Relaxed crystal structures

Y2MgF8 (C2/m), relaxed in r2SCAN:
{"group": "C2/m", "cell": {"a": 9.4, "b": 7.014, "c": 4.55, "beta": 108.84}, "sites": [["Y", "4i", 0.3238, 0, 0.6202], ["Mg", "2a", 0, 0, 0], ["F", "4i", 0.1328, 0, 0.7629], ["F", "4i", 0.4192, 0, 0.2003], ["F", "8j", 0.1432, 0.1909, 0.2662]]}

MgZrF6 (Imma), relaxed in r2SCAN:
{"group": "Imma", "cell": {"a": 7.889, "b": 7.325, "c": 10.871}, "sites": [["Mg", "4a", 0, 0, 0], ["Zr", "4c", 0.25, 0.25, 0.25], ["F", "4e", 0, 0.25, 0.9572], ["F", "4e", 0, 0.25, 0.3143], ["F", "16j", 0.1797, 0.0598, 0.1301]]}

MgBe2F6 (I-42m), relaxed in r2SCAN:
{"group": "I-42m", "cell": {"a": 8.972, "c": 9.39}, "sites": [["Mg", "4d", 0, 0.5, 0.25], ["Be", "8g", 0.2372, 0, 0.5], ["F", "8i", 0.1377, 0.1377, 0.4699], ["F", "16j", 0.1638, 0.471, 0.1312]]}

InF (P4/nmm), relaxed in r2SCAN:
{"group": "P4/nmm", "origin": 1, "cell": {"a": 3.949, "c": 5.109}, "sites": [["F", "2a", 0, 0, 0], ["In", "2c", 0, 0.5, 0.2776]]}

MgZrF6 (Cmcm), relaxed in r2SCAN:
{"group": "Cmcm", "cell": {"a": 5.985, "b": 11.611, "c": 7.971}, "sites": [["Mg", "4c", 0, 0.1416, 0.25], ["Zr", "4c", 0, 0.8668, 0.25], ["F", "8g", 0.2073, 0.004, 0.25], ["F", "8g", 0.2428, 0.255, 0.25], ["F", "8f", 0, 0.141, 0.0024]]}

MgThF6 (Fm-3m), relaxed in r2SCAN:
{"group": "Fm-3m", "cell": {"a": 8.437}, "sites": [["Mg", "4a", 0, 0, 0], ["Th", "4b", 0.5, 0.5, 0.5], ["F", "24e", 0.235, 0, 0]]}
